Relaxed structures from a DFT study of As substituting for Si at the coincidence interface of Si-terminated CoSi2(111) with Ta-terminated WC-type TaN(0001)

They can include metastable forms and reference structures, such as a clean host or a free molecule. Learned potentials proposed many of the starting structures, and made any amorphous part.

A periodic cell (AsCo35N36Si69Ta48), relaxed in r2SCAN with the first 45 atoms held:
189
Lattice="9.3964 3.255 0 -7.5171 6.51 0 -0.1639 0.9145 26.5371" pbc="T T T"
Si 1.687 0.742 0.128
Si -0.131 4.011 0.103
Si 3.576 4.045 0.129
Si 7.318 3.988 0.099
Si -3.946 4.058 0.101
Si -2.024 7.272 0.135
Si 1.707 7.274 0.096
N 1.868 2.199 21.622
N -0.972 2.737 21.575
N 6.531 3.838 21.599
N 3.727 4.382 21.619
N 0.939 4.903 21.608
N -1.88 5.462 21.583
N -4.708 6.033 21.604
N 5.61 6.568 21.572
N -2.832 8.194 21.626
N 2.803 7.103 21.67
N -0.011 7.632 21.677
N 1.852 9.805 21.669
Ta 0.573 3.221 23.025
Ta 5.259 4.99 23.018
Ta -3.072 6.56 23.031
Ta -2.212 3.837 23.082
Ta 8.086 4.396 23.073
Ta 2.438 5.461 23.113
Ta -0.325 5.97 23.085
Ta -5.94 7.055 23.11
Ta 4.397 7.661 23.074
Ta -1.253 8.77 23.114
Ta 3.425 2.756 23.169
Ta 1.547 8.18 23.328
Si 5.187 3.729 25.204
Si 1.699 3.808 25.207
Si 3.328 7.011 25.234
Si -0.369 7.232 25.238
Si -4.138 7.261 25.209
Si 1.672 10.322 25.232
Si -2.219 3.852 25.54
Co -0.35 2.758 25.626
Co -2.204 6.015 25.647
Co 5.301 6.028 25.629
Co -5.937 5.936 25.697
Co 1.456 6.027 25.702
Co -0.284 9.345 25.703
Co 3.421 2.764 26.134
Si -0.187 1.847 1.571
Si -5.821 5.104 1.582
Si -2.051 5.114 1.579
Si 1.688 5.114 1.585
Si 5.449 5.123 1.572
Si -0.175 8.375 1.586
Si 3.573 1.858 1.789
Co -3.935 4.031 2.342
Co -0.187 4.018 2.346
Co 7.327 4.04 2.342
Co 1.693 7.283 2.346
Co 1.66 0.751 2.376
Co 3.573 4.067 2.377
Co -2.028 7.267 2.383
Si 5.46 2.955 3.148
Si 3.576 6.227 3.143
Si -2.067 2.949 3.151
Si 1.683 2.944 3.153
Si -3.941 6.191 3.152
Si -0.164 6.179 3.153
Si 1.664 9.444 3.152
Si 1.675 0.778 4.678
Si -3.954 4.042 4.659
Si -0.2 4.035 4.665
Si 3.555 4.037 4.679
Si 7.314 4.053 4.661
Si -2.073 7.298 4.686
Si 1.673 7.292 4.663
Co 1.677 2.944 5.44
Co 5.44 2.965 5.433
Co -3.95 6.216 5.439
Co -0.204 6.203 5.446
Co 3.556 6.207 5.423
Co 1.664 9.467 5.437
Co -2.082 2.968 5.454
Si 3.557 8.381 6.147
Si -0.21 1.873 6.205
Si 3.563 1.876 6.209
Si -2.082 5.131 6.24
Si 1.677 5.12 6.193
Si 5.435 5.134 6.214
Si -0.209 8.379 6.205
Si -2.12 2.993 7.746
Si 1.657 2.954 7.725
Si 5.431 2.989 7.714
Si -3.937 6.247 7.725
Si -0.228 6.21 7.738
Si 3.544 6.185 7.712
Si 1.65 9.479 7.722
Co 3.586 8.366 8.421
Co -0.259 1.902 8.53
Co 3.579 1.921 8.53
Co 1.653 5.105 8.496
Co 5.415 5.137 8.541
Co -0.25 8.389 8.512
Co -2.1 5.152 8.586
Si -5.85 7.305 9.111
Si 1.679 7.306 9.132
Si -3.958 4.047 9.326
Si 7.288 4.041 9.295
Si -0.238 4.063 9.334
Si 3.531 4.074 9.33
Si -2.107 7.311 9.347
Si 3.579 8.453 10.632
Si 1.605 5.116 10.731
Si -0.25 1.906 10.78
Si 3.526 1.9 10.782
Si 5.434 5.129 10.786
Si -0.268 8.424 10.758
Si -2.106 5.169 10.861
Co -5.887 7.327 11.333
Co 1.692 7.388 11.355
Co 7.22 3.96 11.739
Co -3.877 3.999 11.78
Co -0.23 4.155 11.83
Co 3.488 4.153 11.784
Co -2.187 7.286 11.91
Si -0.103 6.43 12.074
Si -2.017 2.805 12.214
Si 1.674 2.861 12.23
Si 5.279 2.994 12.178
As 3.496 6.397 12.234
Si 1.742 9.537 12.221
Si -4.23 6.207 12.257
Ta 5.347 4.924 14.177
Ta 3.445 2.773 14.293
Ta 8.124 4.362 14.327
Ta -5.964 7.113 14.259
Ta 1.562 8.101 14.346
Ta -1.201 8.679 14.346
Ta 0.549 3.312 14.426
Ta -2.207 3.893 14.42
Ta 2.482 5.42 14.367
Ta -0.367 5.967 14.443
Ta -3.094 6.573 14.448
Ta 4.418 7.661 14.37
N 1.873 2.214 15.794
N 6.561 3.84 15.771
N 3.754 4.371 15.772
N -4.712 6.019 15.819
N 5.617 6.551 15.813
N 2.817 7.071 15.823
N -2.81 8.193 15.838
N 1.871 9.788 15.784
N -0.976 2.74 15.853
N 0.929 4.908 15.884
N -1.901 5.474 15.915
N 0.004 7.625 15.863
Ta 5.309 4.919 17.229
Ta -5.967 7.091 17.249
Ta 3.437 2.751 17.252
Ta 0.614 3.284 17.284
Ta -2.213 3.83 17.288
Ta 8.13 4.372 17.256
Ta 2.497 5.461 17.275
Ta -0.32 6.007 17.31
Ta -3.151 6.558 17.296
Ta 4.366 7.633 17.267
Ta 1.558 8.176 17.278
Ta -1.262 8.724 17.27
N 1.871 2.202 18.717
N -0.959 2.74 18.722
N 6.559 3.838 18.707
N 3.744 4.377 18.71
N 0.933 4.921 18.733
N -1.891 5.465 18.736
N -4.722 6.01 18.72
N 5.615 6.547 18.71
N 2.801 7.095 18.736
N -0.007 7.641 18.744
N -2.832 8.189 18.727
N 1.864 9.799 18.727
Ta 3.429 2.754 20.184
Ta 0.614 3.289 20.166
Ta -2.211 3.836 20.163
Ta 8.121 4.37 20.171
Ta 5.302 4.921 20.15
Ta 2.493 5.468 20.188
Ta -0.319 6.009 20.191
Ta -3.148 6.557 20.17
Ta -5.972 7.092 20.182
Ta 4.362 7.644 20.175
Ta 1.55 8.179 20.231
Ta -1.268 8.72 20.188

A periodic cell (AsCo35N36Si69Ta48), relaxed in r2SCAN with the first 45 atoms held:
189
Lattice="9.3964 3.255 0 -7.5171 6.51 0 -0.1639 0.9145 26.5371" pbc="T T T"
Si 1.687 0.742 0.128
Si -0.131 4.011 0.103
Si 3.576 4.045 0.129
Si 7.318 3.988 0.099
Si -3.946 4.058 0.101
Si -2.024 7.272 0.135
Si 1.707 7.274 0.096
N 1.868 2.199 21.622
N -0.972 2.737 21.575
N 6.531 3.838 21.599
N 3.727 4.382 21.619
N 0.939 4.903 21.608
N -1.88 5.462 21.583
N -4.708 6.033 21.604
N 5.61 6.568 21.572
N -2.832 8.194 21.626
N 2.803 7.103 21.67
N -0.011 7.632 21.677
N 1.852 9.805 21.669
Ta 0.573 3.221 23.025
Ta 5.259 4.99 23.018
Ta -3.072 6.56 23.031
Ta -2.212 3.837 23.082
Ta 8.086 4.396 23.073
Ta 2.438 5.461 23.113
Ta -0.325 5.97 23.085
Ta -5.94 7.055 23.11
Ta 4.397 7.661 23.074
Ta -1.253 8.77 23.114
Ta 3.425 2.756 23.169
Ta 1.547 8.18 23.328
Si 5.187 3.729 25.204
Si 1.699 3.808 25.207
Si 3.328 7.011 25.234
Si -0.369 7.232 25.238
Si -4.138 7.261 25.209
Si 1.672 10.322 25.232
Si -2.219 3.852 25.54
Co -0.35 2.758 25.626
Co -2.204 6.015 25.647
Co 5.301 6.028 25.629
Co -5.937 5.936 25.697
Co 1.456 6.027 25.702
Co -0.284 9.345 25.703
Co 3.421 2.764 26.134
Si -0.165 1.831 1.571
Si -5.797 5.088 1.583
Si -2.027 5.096 1.578
Si 1.712 5.097 1.586
Si 5.473 5.104 1.572
Si -0.151 8.356 1.586
Si 3.605 1.835 1.79
Co -3.908 4.01 2.342
Co -0.158 3.997 2.346
Co 7.356 4.017 2.34
Co 1.723 7.261 2.349
Co 1.688 0.733 2.376
Co 3.601 4.045 2.379
Co -1.996 7.244 2.385
Si -2.035 2.922 3.146
Si 5.494 2.928 3.15
Si -3.909 6.166 3.148
Si 3.609 6.202 3.147
Si 1.717 2.92 3.155
Si -0.129 6.154 3.156
Si 1.698 9.42 3.152
Si -3.897 3.994 4.658
Si -0.14 3.99 4.665
Si 3.619 3.992 4.684
Si 7.376 4 4.658
Si -5.781 7.244 4.679
Si -2.008 7.247 4.688
Si 1.737 7.246 4.667
Co -2.021 2.912 5.442
Co 1.741 2.901 5.443
Co 5.51 2.91 5.434
Co -3.889 6.164 5.432
Co -0.132 6.153 5.449
Co 3.622 6.16 5.434
Co 1.732 9.417 5.438
Si -0.143 1.822 6.196
Si 3.631 1.823 6.201
Si -2.01 5.075 6.22
Si 1.747 5.069 6.208
Si 5.506 5.075 6.216
Si -0.134 8.325 6.209
Si 3.625 8.332 6.17
Si -2.024 2.911 7.737
Si 1.754 2.888 7.731
Si 5.543 2.906 7.718
Si -0.122 6.129 7.744
Si 3.639 6.121 7.721
Si -3.85 6.169 7.716
Si 1.756 9.391 7.727
Co -0.162 1.816 8.511
Co 3.686 1.833 8.51
Co 1.764 5.046 8.516
Co -2.005 5.068 8.546
Co 5.511 5.057 8.541
Co -0.124 8.298 8.518
Co 3.687 8.291 8.455
Si -5.759 7.227 9.112
Si 1.8 7.228 9.227
Si -3.853 3.972 9.318
Si -0.128 3.983 9.313
Si 3.631 3.98 9.313
Si 7.385 3.95 9.295
Si -1.987 7.219 9.341
Si 3.601 1.761 10.725
Si -0.052 8.267 10.739
Si 3.712 8.303 10.708
Si -0.154 1.806 10.757
Si -1.999 5.05 10.807
Si 1.768 5.045 10.768
Si 5.527 5.081 10.779
Co -5.779 7.234 11.329
Co 1.885 7.276 11.536
Co 7.314 3.843 11.709
Co -0.139 4.022 11.703
Co -3.761 3.901 11.813
Co 3.565 4.033 11.765
Co -1.993 7.102 11.83
Si 0.078 6.249 12.087
Si 3.707 6.202 12.15
Si -1.895 2.705 12.241
Si 1.741 2.759 12.236
As 5.342 2.837 12.207
Si -4.096 6.118 12.243
Si 1.856 9.489 12.226
Ta 5.305 4.95 14.173
Ta 3.422 2.809 14.334
Ta 8.123 4.36 14.348
Ta 2.436 5.473 14.299
Ta -5.947 7.126 14.257
Ta 4.378 7.667 14.314
Ta 0.529 3.321 14.393
Ta -2.235 3.896 14.404
Ta 1.531 8.126 14.364
Ta -1.238 8.694 14.403
Ta -0.405 5.997 14.454
Ta -3.108 6.597 14.465
N 1.858 2.232 15.791
N -0.991 2.753 15.839
N 6.555 3.854 15.795
N 3.732 4.405 15.763
N -4.725 6.025 15.814
N 5.591 6.565 15.786
N 2.791 7.086 15.81
N 1.863 9.799 15.794
N 0.906 4.923 15.86
N -1.926 5.479 15.919
N -0.017 7.633 15.886
N -2.833 8.21 15.87
Ta 5.295 4.934 17.226
Ta -5.978 7.101 17.249
Ta 3.421 2.767 17.261
Ta 0.602 3.297 17.273
Ta -2.226 3.838 17.282
Ta 8.119 4.384 17.261
Ta 2.482 5.473 17.258
Ta -0.335 6.013 17.312
Ta -3.166 6.566 17.302
Ta 4.35 7.642 17.253
Ta 1.546 8.184 17.284
Ta -1.275 8.735 17.29
N 1.86 2.211 18.717
N -0.967 2.749 18.719
N 6.55 3.848 18.71
N 3.733 4.389 18.708
N 0.925 4.926 18.727
N -1.901 5.469 18.736
N -4.732 6.015 18.718
N 5.604 6.555 18.705
N 2.793 7.1 18.731
N -0.015 7.646 18.75
N -2.844 8.196 18.734
N 1.857 9.806 18.729
Ta 5.296 4.926 20.149
Ta 3.423 2.759 20.185
Ta 0.609 3.293 20.163
Ta -2.216 3.839 20.161
Ta 8.117 4.375 20.172
Ta 2.487 5.472 20.184
Ta -0.323 6.012 20.192
Ta -3.153 6.56 20.172
Ta -5.976 7.096 20.183
Ta 4.357 7.647 20.172
Ta 1.546 8.182 20.232
Ta -1.273 8.724 20.193

A slab (AsCo35N36Si69Ta48), relaxed in r2SCAN with the first 45 atoms held:
189
Lattice="9.3964 3.255 0 -7.5171 6.51 0 0 0 37.41" pbc="T T F"
N -0.974 2.744 13.722
N -3.788 3.32 13.722
N 6.529 3.841 13.749
N 0.934 4.908 13.749
N -1.882 5.469 13.722
N -4.71 6.039 13.749
N -0.03 0.044 13.817
N 4.682 1.687 13.768
N 1.865 2.205 13.768
N 3.722 4.386 13.768
N 2.799 7.108 13.817
N -0.016 7.635 13.817
Ta -1.312 1.146 15.223
Ta 0.571 3.227 15.17
Ta -2.215 3.844 15.227
Ta -5.002 4.412 15.223
Ta 5.255 4.995 15.17
Ta -0.329 5.974 15.223
Ta -3.073 6.565 15.17
Ta 1.574 0.55 15.258
Ta 6.261 2.263 15.258
Ta 3.423 2.759 15.314
Ta 2.434 5.465 15.258
Ta 1.544 8.184 15.473
Si -0.207 0.553 17.38
Si 5.188 3.728 17.352
Si 1.702 3.803 17.352
Si 3.328 7.006 17.38
Si -0.368 7.228 17.38
Si -4.138 7.257 17.352
Si -2.215 3.844 17.686
Co -0.345 2.753 17.779
Co 7.234 2.831 17.846
Co -5.937 5.933 17.846
Co -2.204 6.009 17.779
Co 1.456 6.023 17.846
Co 5.302 6.026 17.779
Co 3.423 2.759 18.279
Si 1.526 1.652 18.813
Si -0.294 4.922 18.784
Si 7.155 4.897 18.784
Si -4.108 4.968 18.784
Si 3.413 4.956 18.813
Si -2.187 8.18 18.813
Si 1.544 8.184 18.778
As -0.021 0.037 4.519
Ta 1.586 0.606 6.491
Ta -1.31 1.161 6.489
Ta 6.264 2.224 6.504
Ta 3.452 2.76 6.509
Ta 0.6 3.282 6.501
Ta -2.242 3.855 6.505
Ta -5.052 4.403 6.503
Ta 5.288 4.954 6.507
Ta 2.469 5.448 6.511
Ta -0.33 5.986 6.51
Ta -3.133 6.576 6.507
Ta 1.535 8.139 6.497
N -0.022 0.045 7.945
N 4.691 1.681 7.979
N 1.865 2.222 7.986
N -0.966 2.766 7.983
N -3.794 3.313 7.976
N 6.547 3.847 7.986
N 3.735 4.387 7.986
N 0.915 4.915 7.979
N -1.9 5.473 7.983
N -4.713 6.016 7.986
N 2.796 7.092 7.991
N -0.025 7.636 7.991
Ta 1.543 0.589 9.404
Ta -1.275 1.13 9.401
Ta 6.246 2.218 9.413
Ta 3.426 2.76 9.414
Ta 0.604 3.298 9.405
Ta -2.217 3.845 9.405
Ta -5.038 4.391 9.409
Ta 5.3 4.932 9.409
Ta 2.482 5.471 9.416
Ta -0.333 6.013 9.413
Ta -3.152 6.56 9.409
Ta 1.544 8.184 9.416
N -0.024 0.042 10.874
N 4.68 1.68 10.869
N 1.86 2.212 10.866
N -0.965 2.754 10.857
N -3.786 3.308 10.86
N 6.555 3.843 10.863
N 3.732 4.386 10.868
N 0.919 4.927 10.865
N -1.897 5.473 10.859
N -4.723 6.018 10.862
N 2.791 7.104 10.88
N -0.016 7.643 10.88
Ta 1.541 0.589 12.329
Ta -1.28 1.123 12.318
Ta 6.245 2.214 12.332
Ta 3.423 2.759 12.332
Ta 0.607 3.297 12.305
Ta -2.215 3.844 12.3
Ta -5.039 4.396 12.321
Ta 5.297 4.929 12.305
Ta 2.484 5.475 12.332
Ta -0.325 6.014 12.322
Ta -3.152 6.562 12.305
Ta 1.544 8.185 12.373
Si -0.34 2.75 20.259
Si 7.19 2.763 20.269
Si -5.97 6.007 20.269
Si -2.202 6.015 20.259
Si 1.539 6.016 20.268
Si 5.296 6.025 20.258
Si 3.429 2.762 20.472
Co -4.084 4.933 21.033
Co -0.335 4.92 21.033
Co 7.173 4.935 21.029
Co 1.546 8.181 21.035
Co 1.513 1.657 21.068
Co 3.424 4.971 21.073
Co -2.177 8.164 21.072
Si -0.362 0.578 21.836
Si -2.213 3.843 21.835
Si 1.538 3.847 21.849
Si 5.309 3.849 21.849
Si -4.09 7.092 21.846
Si -0.31 7.08 21.846
Si 3.429 7.128 21.849
Si 7.181 4.931 23.35
Si 1.545 1.674 23.375
Si -4.089 4.933 23.356
Si -0.331 4.926 23.355
Si 3.428 4.936 23.382
Si -2.204 8.182 23.38
Si 1.55 8.183 23.356
Co -0.339 0.588 24.117
Co -2.213 3.843 24.131
Co 1.549 3.845 24.142
Co 5.306 3.844 24.142
Co -4.089 7.101 24.137
Co -0.323 7.09 24.138
Co 3.431 7.107 24.144
Si -0.335 2.755 24.875
Si 3.427 2.759 24.904
Si 7.187 2.755 24.881
Si -5.974 6.02 24.881
Si -2.209 6.011 24.891
Si 1.554 6.013 24.901
Si 5.307 6.014 24.896
Si -0.332 0.585 26.412
Si -2.21 3.847 26.435
Si 1.553 3.85 26.447
Si 5.301 3.839 26.445
Si -4.082 7.098 26.438
Si -0.329 7.089 26.439
Si 3.436 7.094 26.448
Co 7.188 2.749 27.178
Co -0.333 2.756 27.175
Co 3.423 2.751 27.216
Co -5.967 6.016 27.178
Co -2.208 6.011 27.203
Co 1.554 6.021 27.214
Co 5.318 6.008 27.21
Si 1.538 1.668 27.964
Si -4.093 4.925 27.97
Si -0.323 4.921 27.968
Si 3.432 4.923 27.97
Si 7.198 4.913 27.959
Si -2.209 8.185 27.976
Si 1.555 8.193 27.964
Si 3.385 2.734 29.516
Si 7.174 2.745 29.469
Si -0.329 2.772 29.468
Si -5.954 6.005 29.47
Si -2.208 6.012 29.5
Si 5.35 5.981 29.513
Si 1.555 6.06 29.517
Co 1.498 1.643 30.24
Co 3.431 4.925 30.246
Co 7.238 4.893 30.235
Co 1.554 8.237 30.24
Co -4.082 4.912 30.256
Co -0.321 4.935 30.257
Co -2.22 8.181 30.265
Si -2.207 3.844 30.88
Si 5.291 3.846 30.871
Si 1.565 3.854 30.87
Si -4.083 7.09 30.884
Si -0.334 7.091 30.886
Si 3.438 7.075 30.871

A slab (AsCo35N36Si69Ta48), relaxed in r2SCAN with the first 45 atoms held:
189
Lattice="9.3964 3.255 0 -7.5171 6.51 0 0 0 37.41" pbc="T T F"
N -0.974 2.744 13.722
N -3.788 3.32 13.722
N 6.529 3.841 13.749
N 0.934 4.908 13.749
N -1.882 5.469 13.722
N -4.71 6.039 13.749
N -0.03 0.044 13.817
N 4.682 1.687 13.768
N 1.865 2.205 13.768
N 3.722 4.386 13.768
N 2.799 7.108 13.817
N -0.016 7.635 13.817
Ta -1.312 1.146 15.223
Ta 0.571 3.227 15.17
Ta -2.215 3.844 15.227
Ta -5.002 4.412 15.223
Ta 5.255 4.995 15.17
Ta -0.329 5.974 15.223
Ta -3.073 6.565 15.17
Ta 1.574 0.55 15.258
Ta 6.261 2.263 15.258
Ta 3.423 2.759 15.314
Ta 2.434 5.465 15.258
Ta 1.544 8.184 15.473
Si -0.207 0.553 17.38
Si 5.188 3.728 17.352
Si 1.702 3.803 17.352
Si 3.328 7.006 17.38
Si -0.368 7.228 17.38
Si -4.138 7.257 17.352
Si -2.215 3.844 17.686
Co -0.345 2.753 17.779
Co 7.234 2.831 17.846
Co -5.937 5.933 17.846
Co -2.204 6.009 17.779
Co 1.456 6.023 17.846
Co 5.302 6.026 17.779
Co 3.423 2.759 18.279
Si 1.526 1.652 18.813
Si -0.294 4.922 18.784
Si 7.155 4.897 18.784
Si -4.108 4.968 18.784
Si 3.413 4.956 18.813
Si -2.187 8.18 18.813
Si 1.544 8.184 18.778
Ta 1.543 0.589 6.506
Ta -1.275 1.131 6.504
Ta 6.243 2.217 6.506
Ta 3.423 2.76 6.504
Ta 0.604 3.302 6.502
Ta -2.215 3.845 6.499
Ta -5.035 4.388 6.504
Ta 5.302 4.929 6.502
Ta 2.483 5.473 6.506
Ta -0.335 6.016 6.504
Ta -3.155 6.558 6.502
Ta 1.544 8.185 6.511
N -0.022 0.045 7.984
N 4.676 1.676 7.979
N 1.858 2.216 7.979
N -0.962 2.758 7.976
N -3.782 3.303 7.976
N 6.555 3.844 7.979
N 3.735 4.387 7.979
N 0.918 4.93 7.979
N -1.901 5.473 7.976
N -4.722 6.015 7.979
N 2.795 7.101 7.984
N -0.02 7.643 7.984
Ta 1.543 0.589 9.412
Ta -1.275 1.13 9.409
Ta 6.243 2.216 9.412
Ta 3.423 2.759 9.409
Ta 0.605 3.301 9.405
Ta -2.215 3.844 9.4
Ta -5.036 4.388 9.409
Ta 5.301 4.929 9.405
Ta 2.483 5.473 9.412
Ta -0.334 6.016 9.409
Ta -3.154 6.558 9.405
Ta 1.544 8.184 9.424
N -0.024 0.041 10.88
N 4.677 1.679 10.866
N 1.86 2.214 10.866
N -0.964 2.755 10.857
N -3.784 3.306 10.857
N 6.554 3.842 10.862
N 3.732 4.386 10.866
N 0.92 4.93 10.862
N -1.897 5.473 10.857
N -4.722 6.017 10.862
N 2.793 7.104 10.88
N -0.017 7.643 10.88
Ta 1.541 0.589 12.331
Ta -1.28 1.123 12.32
Ta 6.244 2.214 12.331
Ta 3.423 2.759 12.331
Ta 0.607 3.297 12.304
Ta -2.215 3.844 12.299
Ta -5.039 4.396 12.32
Ta 5.297 4.929 12.304
Ta 2.485 5.475 12.331
Ta -0.325 6.014 12.32
Ta -3.152 6.562 12.304
Ta 1.544 8.184 12.376
Si -0.339 2.747 20.26
Si 7.191 2.761 20.269
Si -5.97 6.004 20.269
Si -2.201 6.013 20.259
Si 1.539 6.014 20.268
Si 5.297 6.022 20.259
Si 3.427 2.758 20.471
Co -4.083 4.93 21.032
Co -0.335 4.918 21.032
Co 7.175 4.932 21.03
Co 1.546 8.18 21.036
Co 1.512 1.652 21.069
Co 3.424 4.967 21.071
Co -2.177 8.161 21.07
Si -0.361 0.574 21.837
Si -2.212 3.84 21.833
Si 1.539 3.844 21.845
Si 5.31 3.846 21.845
Si -4.089 7.088 21.844
Si -0.309 7.077 21.844
Si 3.431 7.125 21.845
Si 1.545 1.667 23.379
Si -4.085 4.926 23.355
Si -0.329 4.922 23.355
Si 3.429 4.93 23.381
Si 7.184 4.925 23.354
Si -2.205 8.175 23.379
Si 1.55 8.179 23.359
Co -0.338 0.582 24.123
Co -2.208 3.836 24.126
Co 1.548 3.838 24.135
Co 5.309 3.837 24.134
Co -4.09 7.092 24.133
Co -0.323 7.088 24.134
Co 3.432 7.102 24.135
Si -0.333 2.749 24.887
Si 7.186 2.749 24.891
Si 3.428 2.751 24.896
Si -5.974 6.012 24.892
Si -2.209 6.004 24.886
Si 1.554 6.007 24.892
Si 5.308 6.008 24.887
Si -0.33 0.577 26.422
Si -2.204 3.832 26.434
Si 1.552 3.831 26.44
Si 5.311 3.833 26.44
Si -4.089 7.088 26.436
Si -0.326 7.087 26.438
Si 3.431 7.093 26.442
Co -0.329 2.741 27.192
Co 3.432 2.745 27.195
Co 7.195 2.746 27.194
Co -5.972 6.009 27.195
Co -2.207 6.002 27.189
Co 1.553 6.003 27.192
Co 5.312 6.005 27.188
Si 1.557 1.665 27.986
Si -4.087 4.917 27.971
Si -0.324 4.915 27.97
Si 3.434 4.914 27.977
Si 7.185 4.916 27.979
Si -2.207 8.171 27.977
Si 1.554 8.166 27.985
Si 3.423 2.738 29.497
Si 7.185 2.743 29.477
Si -0.324 2.751 29.476
Si -5.961 6 29.478
Si -2.206 6.002 29.492
Si 1.552 6.012 29.497
Si 5.323 5.996 29.494
Co 1.544 1.653 30.28
Co -4.099 4.923 30.261
Co -0.327 4.897 30.26
Co 3.433 4.915 30.259
Co 7.202 4.91 30.272
Co -2.19 8.176 30.267
Co 1.552 8.18 30.279
Si -2.22 3.843 30.899
Si 1.564 3.842 30.902
Si 5.297 3.835 30.901
Si -4.066 7.09 30.904
Si -0.331 7.063 30.905
Si 3.437 7.07 30.901
As -0.327 0.574 31.159
